Relaxed structures from a DFT study of these cases:
- a 2-atom Pt cluster on bare β-Si3N4(0001)
- a single Pt adatom on bare β-Si3N4(0001)
- a 3-atom Pt cluster on bare β-Si3N4(0001)
- a 4-atom Pt cluster on bare β-Si3N4(0001)
- a 5-atom Pt cluster on bare β-Si3N4(0001)
- a 6-atom Pt cluster on bare β-Si3N4(0001)

They can include metastable forms and reference structures, such as a clean host or a free molecule. Learned potentials proposed many of the starting structures, and made any amorphous part.

A slab (H18N60Pt2Si45), relaxed in PBEsol with the first 60 atoms held:
125
Lattice="13.1581 0 0 -6.5791 11.3953 0 0 0 25.8" pbc="T T F"
H 10.907 0.976 2
H 6.859 1.36 2
H 1.971 1.461 2
H 4.328 4.775 2
H 0.28 5.159 2
H 8.55 5.26 2
H -2.251 8.573 2
H 6.859 8.957 2
H 1.971 9.058 2
H 4.547 1.866 2.36
H -0.658 2.726 2.36
H 9.269 3.005 2.36
H -2.032 5.664 2.36
H 5.922 6.525 2.36
H 2.69 6.803 2.36
H 4.547 9.463 2.36
H -0.657 10.323 2.36
H -3.889 10.601 2.36
N 8.772 0 3.197
Si 10.487 0.212 3.197
Si 7.731 1.379 3.197
Si 1.52 2.207 3.197
N -0.204 2.392 3.197
N 4.609 2.426 3.197
N 8.752 2.779 3.197
N 2.193 3.798 3.197
Si 3.908 4.011 3.197
Si 1.152 5.177 3.197
Si 8.099 6.006 3.197
N -1.97 6.225 3.197
N 6.376 6.19 3.197
N 2.173 6.577 3.197
N -4.386 7.597 3.197
Si -2.672 7.809 3.197
Si 7.731 8.975 3.197
Si 1.52 9.804 3.197
N -0.204 9.989 3.197
N 4.609 10.023 3.197
N -4.406 10.375 3.197
N 4.386 0 4.649
N 10.985 1.02 4.649
N 1.97 1.372 4.649
N 6.782 1.406 4.649
Si 5.059 1.591 4.649
Si -1.152 2.42 4.649
Si 9.251 3.586 4.649
N -2.193 3.798 4.649
N 4.406 4.818 4.649
N 0.203 5.205 4.649
N 8.549 5.171 4.649
Si -1.52 5.39 4.649
Si 5.427 6.218 4.649
Si 2.672 7.384 4.649
N 4.386 7.597 4.649
N -2.173 8.617 4.649
N 1.97 8.969 4.649
N 6.782 9.003 4.649
Si 5.059 9.188 4.649
Si -1.152 10.017 4.649
Si -3.908 11.183 4.649
N 8.784 0.006 6.134
Si 10.515 0.19 6.092
Si 7.738 1.396 6.083
Si 1.473 2.201 6.085
N -0.254 2.344 6.136
N 4.672 2.444 6.113
N 8.728 2.819 6.119
N 2.203 3.78 6.121
Si 3.923 4 6.083
Si 1.175 5.177 6.078
Si 8.085 5.992 6.09
N 6.357 6.136 6.119
N -1.934 6.209 6.128
N 2.18 6.59 6.104
N 8.771 7.591 6.133
Si -2.657 7.783 6.091
Si 7.745 8.996 6.082
Si 1.506 9.814 6.099
N -0.219 10.001 6.104
N 4.67 10.013 6.128
N -4.442 10.429 6.121
N 4.326 0.057 7.549
N 6.776 1.261 7.545
N 0.236 5.06 7.516
N -2.231 8.661 7.508
N 1.978 8.999 7.544
Si -1.242 10.083 7.522
N 10.883 1.005 7.592
N 1.979 1.452 7.58
Si 5.057 1.617 7.636
N 4.295 4.872 7.568
N 8.654 5.221 7.57
Si -1.475 5.377 7.633
Si 5.442 6.213 7.648
Si 2.706 7.416 7.573
N 4.414 7.6 7.585
N 6.848 8.923 7.578
Si -3.953 11.223 7.647
Si -1.189 2.39 7.683
Si 9.239 3.556 7.663
N 10.954 3.802 7.655
Si 5.109 9.186 7.662
Si 7.945 1.303 8.791
Si 1.302 2.404 8.821
Si 3.806 3.799 8.796
Si 7.983 6.199 8.787
Si -5.124 9.02 8.804
Si 3.788 11.293 8.81
Si 1.198 5.295 8.919
N 4.592 2.415 9.05
N 8.754 2.682 9.028
N 6.392 6.223 9.045
N 2.167 6.652 9.013
Si -2.483 7.807 9.008
N -0.325 10.163 9.015
N -0.279 2.394 9.107
N -1.639 6.34 9.063
Si 1.314 9.561 9.052
N 4.652 9.961 9.081
N -4.346 10.409 9.081
N 2.146 3.85 9.316
N -4.26 7.583 9.28
N 2.12 11.221 9.305
Pt 0.278 7.37 9.664
Pt -1.357 9.221 10.388

A slab (H18N60Pt2Si45), relaxed in rev-vdW-DF2 with the first 60 atoms held:
125
Lattice="13.1581 0 0 -6.5791 11.3953 0 0 0 25.8" pbc="T T F"
H 10.907 0.976 2
H 6.859 1.36 2
H 1.971 1.461 2
H 4.328 4.775 2
H 0.28 5.159 2
H 8.55 5.26 2
H -2.251 8.573 2
H 6.859 8.957 2
H 1.971 9.058 2
H 4.547 1.866 2.36
H -0.658 2.726 2.36
H 9.269 3.005 2.36
H -2.032 5.664 2.36
H 5.922 6.525 2.36
H 2.69 6.803 2.36
H 4.547 9.463 2.36
H -0.657 10.323 2.36
H -3.889 10.601 2.36
N 8.772 0 3.197
Si 10.487 0.212 3.197
Si 7.731 1.379 3.197
Si 1.52 2.207 3.197
N -0.204 2.392 3.197
N 4.609 2.426 3.197
N 8.752 2.779 3.197
N 2.193 3.798 3.197
Si 3.908 4.011 3.197
Si 1.152 5.177 3.197
Si 8.099 6.006 3.197
N -1.97 6.225 3.197
N 6.376 6.19 3.197
N 2.173 6.577 3.197
N -4.386 7.597 3.197
Si -2.672 7.809 3.197
Si 7.731 8.975 3.197
Si 1.52 9.804 3.197
N -0.204 9.989 3.197
N 4.609 10.023 3.197
N -4.406 10.375 3.197
N 4.386 0 4.649
N 10.985 1.02 4.649
N 1.97 1.372 4.649
N 6.782 1.406 4.649
Si 5.059 1.591 4.649
Si -1.152 2.42 4.649
Si 9.251 3.586 4.649
N -2.193 3.798 4.649
N 4.406 4.818 4.649
N 0.203 5.205 4.649
N 8.549 5.171 4.649
Si -1.52 5.39 4.649
Si 5.427 6.218 4.649
Si 2.672 7.384 4.649
N 4.386 7.597 4.649
N -2.173 8.617 4.649
N 1.97 8.969 4.649
N 6.782 9.003 4.649
Si 5.059 9.188 4.649
Si -1.152 10.017 4.649
Si -3.908 11.183 4.649
N 8.783 0.004 6.134
Si 10.514 0.19 6.097
Si 7.739 1.396 6.089
Si 1.473 2.201 6.091
N -0.254 2.345 6.14
N 4.672 2.441 6.12
N 8.73 2.821 6.126
N 2.2 3.783 6.125
Si 3.923 3.999 6.089
Si 1.172 5.181 6.086
Si 8.084 5.993 6.095
N 6.355 6.136 6.125
N -1.93 6.208 6.134
N 2.178 6.594 6.11
N 8.773 7.592 6.131
Si -2.654 7.784 6.099
Si 7.746 8.997 6.087
Si 1.505 9.81 6.106
N -0.222 9.997 6.111
N 4.67 10.012 6.133
N -4.44 10.43 6.126
N 0.241 5.072 7.535
N -2.229 8.653 7.526
Si -1.24 10.076 7.535
N 4.329 0.054 7.56
N 10.886 1.001 7.602
N 6.785 1.266 7.559
N 1.977 1.453 7.589
Si 5.066 1.615 7.647
N 4.297 4.86 7.581
N 8.645 5.228 7.582
Si -1.475 5.378 7.645
Si 2.706 7.417 7.585
N 4.415 7.6 7.59
N 6.849 8.929 7.587
N 1.97 8.998 7.56
Si -1.19 2.388 7.691
Si 9.236 3.566 7.674
N 10.955 3.801 7.659
Si 5.437 6.206 7.658
Si 5.112 9.186 7.67
Si -3.954 11.226 7.656
Si 7.936 1.323 8.827
Si 3.826 3.802 8.834
Si 7.978 6.183 8.824
Si -5.146 9.03 8.84
Si 3.805 11.307 8.845
Si 1.308 2.382 8.857
Si 1.205 5.289 8.945
N 8.754 2.7 9.048
N 2.191 6.636 9.029
Si -2.495 7.803 9.031
N -0.322 10.159 9.03
N -0.279 2.396 9.12
N 4.602 2.408 9.069
N 6.382 6.216 9.063
N -1.672 6.325 9.082
Si 1.324 9.571 9.079
N 4.652 9.959 9.095
N -4.353 10.416 9.095
N 2.153 3.838 9.331
N -4.277 7.587 9.298
N 2.128 11.237 9.323
Pt 0.295 7.373 9.719
Pt -1.374 9.23 10.428

A slab (H18N60Pt3Si45), relaxed in r2SCAN+rVV10 with the first 60 atoms held:
126
Lattice="13.1581 0 0 -6.5791 11.3953 0 0 0 25.8" pbc="T T F"
H 10.907 0.976 2
H 6.859 1.36 2
H 1.971 1.461 2
H 4.328 4.775 2
H 0.28 5.159 2
H 8.55 5.26 2
H -2.251 8.573 2
H 6.859 8.957 2
H 1.971 9.058 2
H 4.547 1.866 2.36
H -0.658 2.726 2.36
H 9.269 3.005 2.36
H -2.032 5.664 2.36
H 5.922 6.525 2.36
H 2.69 6.803 2.36
H 4.547 9.463 2.36
H -0.657 10.323 2.36
H -3.889 10.601 2.36
N 8.772 0 3.197
Si 10.487 0.212 3.197
Si 7.731 1.379 3.197
Si 1.52 2.207 3.197
N -0.204 2.392 3.197
N 4.609 2.426 3.197
N 8.752 2.779 3.197
N 2.193 3.798 3.197
Si 3.908 4.011 3.197
Si 1.152 5.177 3.197
Si 8.099 6.006 3.197
N -1.97 6.225 3.197
N 6.376 6.19 3.197
N 2.173 6.577 3.197
N -4.386 7.597 3.197
Si -2.672 7.809 3.197
Si 7.731 8.975 3.197
Si 1.52 9.804 3.197
N -0.204 9.989 3.197
N 4.609 10.023 3.197
N -4.406 10.375 3.197
N 4.386 0 4.649
N 10.985 1.02 4.649
N 1.97 1.372 4.649
N 6.782 1.406 4.649
Si 5.059 1.591 4.649
Si -1.152 2.42 4.649
Si 9.251 3.586 4.649
N -2.193 3.798 4.649
N 4.406 4.818 4.649
N 0.203 5.205 4.649
N 8.549 5.171 4.649
Si -1.52 5.39 4.649
Si 5.427 6.218 4.649
Si 2.672 7.384 4.649
N 4.386 7.597 4.649
N -2.173 8.617 4.649
N 1.97 8.969 4.649
N 6.782 9.003 4.649
Si 5.059 9.188 4.649
Si -1.152 10.017 4.649
Si -3.908 11.183 4.649
Si 10.51 0.188 6.093
Si 7.761 1.405 6.067
Si 1.483 2.216 6.089
N -0.235 2.369 6.104
N 4.66 2.422 6.108
N 8.739 2.829 6.116
N 2.195 3.802 6.12
Si 3.922 3.983 6.078
Si 1.158 5.198 6.077
Si 8.059 6.005 6.077
N -1.93 6.227 6.109
N 6.337 6.153 6.121
N 2.15 6.614 6.106
N 8.753 7.602 6.139
Si -2.668 7.789 6.073
Si 7.732 9.009 6.104
Si 1.504 9.792 6.079
N -0.217 9.937 6.103
N 4.638 9.999 6.118
N -4.395 10.395 6.093
N 2.202 11.389 6.127
N 4.461 0.014 7.52
N 2.01 1.4 7.521
N 6.841 1.354 7.535
N 0.219 5.104 7.54
N -2.27 8.653 7.538
Si -3.806 11.256 7.499
N 10.939 1.027 7.555
Si 5.125 1.598 7.62
Si -1.173 2.441 7.617
Si 9.24 3.632 7.641
N 10.947 3.818 7.573
N 4.334 4.777 7.575
N 8.582 5.257 7.562
Si -1.505 5.388 7.633
Si 5.396 6.163 7.65
Si 2.646 7.358 7.646
N 4.37 7.549 7.577
N 2.024 9.012 7.562
N 6.801 9.036 7.607
Si 5.04 9.122 7.601
Si -1.141 9.992 7.619
Si 7.943 1.497 8.805
Si 3.846 3.699 8.811
Si 1.378 5.114 8.789
Si 7.911 6.21 8.801
Si -2.733 7.604 8.786
Si 1.347 9.983 8.783
Si 10.47 0.13 8.926
N -4.213 10.422 8.923
Si 1.337 2.074 8.973
N 4.688 2.355 9.049
N -0.237 2.479 8.997
N -1.98 6.214 9.022
N 6.33 6.224 9.047
N 2.19 6.487 9.008
Si 7.857 9.144 8.958
N 4.425 9.926 8.977
N -0.237 9.97 9.03
N 8.776 2.841 9.05
N 8.743 0.038 9.261
N 2.187 3.657 9.282
N -4.403 7.662 9.281
Pt -5.452 11.197 10.294
Pt 5.302 10.837 10.59
Pt 0.056 0.391 12.41

A slab (H18N60Pt3Si45), relaxed in r2SCAN+rVV10 with the first 60 atoms held:
126
Lattice="13.1581 0 0 -6.5791 11.3953 0 0 0 25.8" pbc="T T F"
H 10.907 0.976 2
H 6.859 1.36 2
H 1.971 1.461 2
H 4.328 4.775 2
H 0.28 5.159 2
H 8.55 5.26 2
H -2.251 8.573 2
H 6.859 8.957 2
H 1.971 9.058 2
H 4.547 1.866 2.36
H -0.658 2.726 2.36
H 9.269 3.005 2.36
H -2.032 5.664 2.36
H 5.922 6.525 2.36
H 2.69 6.803 2.36
H 4.547 9.463 2.36
H -0.657 10.323 2.36
H -3.889 10.601 2.36
N 8.772 0 3.197
Si 10.487 0.212 3.197
Si 7.731 1.379 3.197
Si 1.52 2.207 3.197
N -0.204 2.392 3.197
N 4.609 2.426 3.197
N 8.752 2.779 3.197
N 2.193 3.798 3.197
Si 3.908 4.011 3.197
Si 1.152 5.177 3.197
Si 8.099 6.006 3.197
N -1.97 6.225 3.197
N 6.376 6.19 3.197
N 2.173 6.577 3.197
N -4.386 7.597 3.197
Si -2.672 7.809 3.197
Si 7.731 8.975 3.197
Si 1.52 9.804 3.197
N -0.204 9.989 3.197
N 4.609 10.023 3.197
N -4.406 10.375 3.197
N 4.386 0 4.649
N 10.985 1.02 4.649
N 1.97 1.372 4.649
N 6.782 1.406 4.649
Si 5.059 1.591 4.649
Si -1.152 2.42 4.649
Si 9.251 3.586 4.649
N -2.193 3.798 4.649
N 4.406 4.818 4.649
N 0.203 5.205 4.649
N 8.549 5.171 4.649
Si -1.52 5.39 4.649
Si 5.427 6.218 4.649
Si 2.672 7.384 4.649
N 4.386 7.597 4.649
N -2.173 8.617 4.649
N 1.97 8.969 4.649
N 6.782 9.003 4.649
Si 5.059 9.188 4.649
Si -1.152 10.017 4.649
Si -3.908 11.183 4.649
N 8.773 0.004 6.129
Si 10.5 0.188 6.09
Si 7.745 1.406 6.076
Si 1.507 2.209 6.096
N -0.219 2.4 6.098
N 4.668 2.413 6.122
N 8.731 2.826 6.115
N 2.202 3.8 6.116
Si 3.929 3.976 6.077
Si 1.162 5.191 6.072
Si 8.057 6.008 6.074
N 6.334 6.145 6.122
N -1.917 6.236 6.106
N 2.143 6.617 6.109
N 8.772 7.59 6.121
Si -2.659 7.798 6.078
Si 7.752 9 6.084
Si 1.5 9.801 6.077
N -0.224 9.947 6.113
N 4.618 10.002 6.109
N -4.396 10.401 6.112
N 10.991 1.008 7.528
N 1.986 1.416 7.54
Si -1.222 2.474 7.523
N 10.92 3.842 7.536
N 0.213 5.082 7.54
N 2.073 9.033 7.546
N 6.796 8.95 7.509
N 4.406 0.002 7.599
N 6.848 1.343 7.569
Si 9.219 3.633 7.63
N 4.31 4.794 7.566
N 8.552 5.243 7.561
Si -1.512 5.408 7.626
Si 5.389 6.165 7.649
Si 2.649 7.373 7.638
N 4.37 7.559 7.597
N -2.27 8.656 7.557
Si 5.073 9.118 7.552
Si -1.146 10.009 7.644
Si -3.889 11.211 7.611
Si 5.107 1.58 7.655
Si 8.024 1.437 8.796
Si 3.821 3.718 8.8
Si 1.377 5.161 8.78
Si 7.886 6.189 8.803
Si -2.778 7.595 8.781
Si 1.421 10.001 8.776
Si 10.685 0.22 9.044
Si 1.383 2.063 9.048
N -0.299 2.585 8.993
N 8.827 2.808 9.049
N -1.988 6.218 9.018
N 2.162 6.544 9.015
Si 7.694 9.081 8.991
N -0.165 10.022 9.013
N 4.657 9.975 9.024
N -4.421 10.405 9.033
N 4.661 2.38 9.058
N 6.303 6.178 9.065
N 8.893 0.008 9.262
N 2.157 3.702 9.27
N 8.721 7.628 9.262
Pt 0.756 0.159 10.098
Pt 11.845 1.649 10.401
Pt 5.894 9.327 10.394

A slab (H18N60Pt3Si45), relaxed in r2SCAN+rVV10 with the first 60 atoms held:
126
Lattice="13.1581 0 0 -6.5791 11.3953 0 0 0 25.8" pbc="T T F"
H 10.907 0.976 2
H 6.859 1.36 2
H 1.971 1.461 2
H 4.328 4.775 2
H 0.28 5.159 2
H 8.55 5.26 2
H -2.251 8.573 2
H 6.859 8.957 2
H 1.971 9.058 2
H 4.547 1.866 2.36
H -0.658 2.726 2.36
H 9.269 3.005 2.36
H -2.032 5.664 2.36
H 5.922 6.525 2.36
H 2.69 6.803 2.36
H 4.547 9.463 2.36
H -0.657 10.323 2.36
H -3.889 10.601 2.36
N 8.772 0 3.197
Si 10.487 0.212 3.197
Si 7.731 1.379 3.197
Si 1.52 2.207 3.197
N -0.204 2.392 3.197
N 4.609 2.426 3.197
N 8.752 2.779 3.197
N 2.193 3.798 3.197
Si 3.908 4.011 3.197
Si 1.152 5.177 3.197
Si 8.099 6.006 3.197
N -1.97 6.225 3.197
N 6.376 6.19 3.197
N 2.173 6.577 3.197
N -4.386 7.597 3.197
Si -2.672 7.809 3.197
Si 7.731 8.975 3.197
Si 1.52 9.804 3.197
N -0.204 9.989 3.197
N 4.609 10.023 3.197
N -4.406 10.375 3.197
N 4.386 0 4.649
N 10.985 1.02 4.649
N 1.97 1.372 4.649
N 6.782 1.406 4.649
Si 5.059 1.591 4.649
Si -1.152 2.42 4.649
Si 9.251 3.586 4.649
N -2.193 3.798 4.649
N 4.406 4.818 4.649
N 0.203 5.205 4.649
N 8.549 5.171 4.649
Si -1.52 5.39 4.649
Si 5.427 6.218 4.649
Si 2.672 7.384 4.649
N 4.386 7.597 4.649
N -2.173 8.617 4.649
N 1.97 8.969 4.649
N 6.782 9.003 4.649
Si 5.059 9.188 4.649
Si -1.152 10.017 4.649
Si -3.908 11.183 4.649
N 8.766 0.003 6.12
Si 10.497 0.182 6.084
Si 7.753 1.414 6.074
Si 1.492 2.208 6.091
N -0.227 2.395 6.109
N 4.66 2.421 6.115
N 8.734 2.837 6.122
N 2.196 3.796 6.128
Si 3.924 3.985 6.076
Si 1.159 5.195 6.077
Si 8.058 6.005 6.077
N 6.334 6.146 6.122
N -1.921 6.231 6.109
N 2.146 6.616 6.113
N 8.769 7.589 6.116
Si -2.666 7.793 6.072
Si 7.738 8.986 6.096
Si 1.504 9.8 6.078
N -0.22 9.938 6.106
N 4.625 10.002 6.112
N -4.391 10.385 6.098
N 4.445 0.017 7.536
N 10.933 1.035 7.509
N 1.958 1.373 7.529
N 0.207 5.083 7.545
N -2.286 8.67 7.541
N 6.811 8.968 7.541
Si -3.826 11.217 7.524
N 6.843 1.368 7.561
Si 5.116 1.595 7.631
Si -1.219 2.443 7.552
Si 9.223 3.647 7.649
N 10.94 3.832 7.596
N 4.317 4.794 7.569
N 8.576 5.266 7.566
Si -1.519 5.414 7.638
Si 2.662 7.383 7.644
N 4.377 7.578 7.599
N 2.053 9.033 7.557
Si 5.072 9.157 7.61
Si -1.14 10 7.626
Si 5.393 6.183 7.654
Si 7.997 1.472 8.802
Si 3.812 3.728 8.796
Si 1.371 5.164 8.776
Si 7.887 6.227 8.8
Si -2.799 7.621 8.779
Si 1.389 10.004 8.782
Si 10.598 0.192 8.992
Si 1.428 2.033 9.045
N 4.598 2.348 9.049
N -0.269 2.377 9.025
N -1.993 6.251 9.015
N 2.182 6.527 9.013
Si 7.672 9.167 9.048
N -0.2 10.008 9.018
N 4.637 10.019 9.033
N -4.193 10.362 8.994
N 8.777 2.849 9.064
N 6.309 6.168 9.058
N 8.825 0.03 9.263
N 2.14 3.689 9.262
N 8.706 7.675 9.27
Pt 6.333 10.661 10.096
Pt 2.079 0.311 10.404
Pt 11.708 1.63 10.394

A slab (H18N60Pt3Si45, net moment 2 μB), relaxed in r2SCAN+rVV10 with the first 60 atoms held:
126
Lattice="13.1581 0 0 -6.5791 11.3953 0 0 0 25.8" pbc="T T F"
H 10.907 0.976 2
H 6.859 1.36 2
H 1.971 1.461 2
H 4.328 4.775 2
H 0.28 5.159 2
H 8.55 5.26 2
H -2.251 8.573 2
H 6.859 8.957 2
H 1.971 9.058 2
H 4.547 1.866 2.36
H -0.658 2.726 2.36
H 9.269 3.005 2.36
H -2.032 5.664 2.36
H 5.922 6.525 2.36
H 2.69 6.803 2.36
H 4.547 9.463 2.36
H -0.657 10.323 2.36
H -3.889 10.601 2.36
N 8.772 0 3.197
Si 10.487 0.212 3.197
Si 7.731 1.379 3.197
Si 1.52 2.207 3.197
N -0.204 2.392 3.197
N 4.609 2.426 3.197
N 8.752 2.779 3.197
N 2.193 3.798 3.197
Si 3.908 4.011 3.197
Si 1.152 5.177 3.197
Si 8.099 6.006 3.197
N -1.97 6.225 3.197
N 6.376 6.19 3.197
N 2.173 6.577 3.197
N -4.386 7.597 3.197
Si -2.672 7.809 3.197
Si 7.731 8.975 3.197
Si 1.52 9.804 3.197
N -0.204 9.989 3.197
N 4.609 10.023 3.197
N -4.406 10.375 3.197
N 4.386 0 4.649
N 10.985 1.02 4.649
N 1.97 1.372 4.649
N 6.782 1.406 4.649
Si 5.059 1.591 4.649
Si -1.152 2.42 4.649
Si 9.251 3.586 4.649
N -2.193 3.798 4.649
N 4.406 4.818 4.649
N 0.203 5.205 4.649
N 8.549 5.171 4.649
Si -1.52 5.39 4.649
Si 5.427 6.218 4.649
Si 2.672 7.384 4.649
N 4.386 7.597 4.649
N -2.173 8.617 4.649
N 1.97 8.969 4.649
N 6.782 9.003 4.649
Si 5.059 9.188 4.649
Si -1.152 10.017 4.649
Si -3.908 11.183 4.649
N 8.767 0.004 6.12
Si 10.49 0.189 6.065
Si 7.743 1.412 6.074
Si 1.486 2.2 6.074
N -0.238 2.352 6.115
N 4.657 2.422 6.111
N 8.741 2.822 6.118
N 2.177 3.797 6.105
Si 3.903 3.973 6.059
Si 1.156 5.204 6.077
Si 8.079 6.005 6.094
N 6.342 6.146 6.118
N -1.928 6.215 6.109
N 2.151 6.625 6.118
N 8.774 7.588 6.104
Si -2.661 7.785 6.069
Si 7.755 9.002 6.101
Si 1.486 9.807 6.071
N -0.229 9.959 6.112
N 4.625 10.011 6.114
N -4.414 10.417 6.107
N 10.908 1.013 7.544
N 6.818 1.331 7.55
N 2.033 1.443 7.536
N 4.273 4.828 7.528
N -2.25 8.643 7.523
N 6.812 8.935 7.535
N 4.386 0.01 7.584
Si 5.077 1.579 7.636
Si -1.169 2.41 7.637
Si 9.251 3.615 7.644
N -2.192 3.797 7.598
N 0.224 5.129 7.554
N 8.586 5.229 7.577
Si -1.518 5.393 7.641
Si 5.357 6.186 7.575
Si 2.652 7.406 7.642
N 4.375 7.597 7.618
N 2.035 9.046 7.554
Si 5.119 9.157 7.583
Si -1.185 10.013 7.628
Si -3.916 11.182 7.647
Si 10.451 0.003 8.806
Si 7.954 1.459 8.796
Si 1.329 2.318 8.798
Si 3.851 3.765 8.786
Si 1.367 5.251 8.797
Si -2.773 7.615 8.763
Si 1.318 9.95 8.793
N 6.328 5.954 8.95
Si 7.974 6.142 8.895
N -0.254 2.345 9.044
N 4.66 2.411 9.037
N 8.793 2.796 9.047
N -1.991 6.231 9.014
N 2.174 6.614 9.046
N -0.256 9.998 9.038
N 4.712 10.022 9.043
N -4.434 10.442 9.027
Si 7.712 9.16 9.05
N 8.733 7.655 9.18
N 2.177 3.781 9.259
N 2.206 11.378 9.266
Pt 5.943 9.187 10.513
Pt 6.33 6.657 10.832
Pt 7.205 8.237 12.45

A slab (H18N60Pt3Si45, net moment 2 μB), relaxed in r2SCAN+rVV10 with the first 60 atoms held:
126
Lattice="13.1581 0 0 -6.5791 11.3953 0 0 0 25.8" pbc="T T F"
H 10.907 0.976 2
H 6.859 1.36 2
H 1.971 1.461 2
H 4.328 4.775 2
H 0.28 5.159 2
H 8.55 5.26 2
H -2.251 8.573 2
H 6.859 8.957 2
H 1.971 9.058 2
H 4.547 1.866 2.36
H -0.658 2.726 2.36
H 9.269 3.005 2.36
H -2.032 5.664 2.36
H 5.922 6.525 2.36
H 2.69 6.803 2.36
H 4.547 9.463 2.36
H -0.657 10.323 2.36
H -3.889 10.601 2.36
N 8.772 0 3.197
Si 10.487 0.212 3.197
Si 7.731 1.379 3.197
Si 1.52 2.207 3.197
N -0.204 2.392 3.197
N 4.609 2.426 3.197
N 8.752 2.779 3.197
N 2.193 3.798 3.197
Si 3.908 4.011 3.197
Si 1.152 5.177 3.197
Si 8.099 6.006 3.197
N -1.97 6.225 3.197
N 6.376 6.19 3.197
N 2.173 6.577 3.197
N -4.386 7.597 3.197
Si -2.672 7.809 3.197
Si 7.731 8.975 3.197
Si 1.52 9.804 3.197
N -0.204 9.989 3.197
N 4.609 10.023 3.197
N -4.406 10.375 3.197
N 4.386 0 4.649
N 10.985 1.02 4.649
N 1.97 1.372 4.649
N 6.782 1.406 4.649
Si 5.059 1.591 4.649
Si -1.152 2.42 4.649
Si 9.251 3.586 4.649
N -2.193 3.798 4.649
N 4.406 4.818 4.649
N 0.203 5.205 4.649
N 8.549 5.171 4.649
Si -1.52 5.39 4.649
Si 5.427 6.218 4.649
Si 2.672 7.384 4.649
N 4.386 7.597 4.649
N -2.173 8.617 4.649
N 1.97 8.969 4.649
N 6.782 9.003 4.649
Si 5.059 9.188 4.649
Si -1.152 10.017 4.649
Si -3.908 11.183 4.649
Si 10.507 0.19 6.075
Si 7.753 1.399 6.07
Si 1.479 2.198 6.078
N -0.234 2.363 6.115
N 4.654 2.423 6.111
N 8.751 2.808 6.107
N 2.186 3.785 6.13
Si 3.913 3.984 6.069
Si 1.159 5.201 6.081
Si 8.075 6.012 6.068
N -1.929 6.213 6.111
N 6.349 6.162 6.111
N 2.167 6.608 6.112
N -4.385 7.607 6.119
Si -2.643 7.779 6.102
Si 7.751 9.001 6.067
Si 1.508 9.8 6.104
N -0.217 9.982 6.087
N 4.653 10.014 6.114
N -4.421 10.424 6.127
N 2.202 11.394 6.129
N 10.927 1.04 7.538
N 6.822 1.339 7.547
N 4.309 4.826 7.536
N 8.593 5.215 7.516
N -2.22 8.634 7.54
Si -1.217 10.031 7.515
N 4.378 0.037 7.576
N 1.979 1.408 7.577
Si 5.098 1.612 7.633
Si -1.178 2.434 7.636
Si 9.259 3.611 7.624
N -2.19 3.821 7.596
N 0.227 5.133 7.55
Si 5.409 6.187 7.632
Si 2.689 7.397 7.631
N 4.406 7.59 7.589
N 2.03 9.013 7.566
N 6.819 8.99 7.551
Si 5.071 9.178 7.635
Si -3.892 11.212 7.623
Si -1.52 5.423 7.666
Si 10.486 0.007 8.802
Si 7.992 1.462 8.777
Si 1.309 2.381 8.802
Si 3.856 3.787 8.793
Si 1.353 5.28 8.803
Si 7.9 6.096 8.773
Si 7.96 8.948 8.78
N -0.124 10.159 8.815
N 4.62 2.4 9.039
N 8.761 2.841 9.033
N 6.319 6.112 9.036
N -1.904 6.274 9.039
N 2.221 6.603 9.041
Si -2.603 7.747 9.037
Si 1.518 9.841 8.99
N 4.632 9.992 9.04
N -0.268 2.386 9.055
N -4.273 10.293 9.064
N 8.741 7.513 9.204
N 8.83 0.035 9.26
N 2.179 3.807 9.265
Pt -0.207 9.193 10.499
Pt -2.815 9.536 10.468
Pt -1.528 8.441 12.331
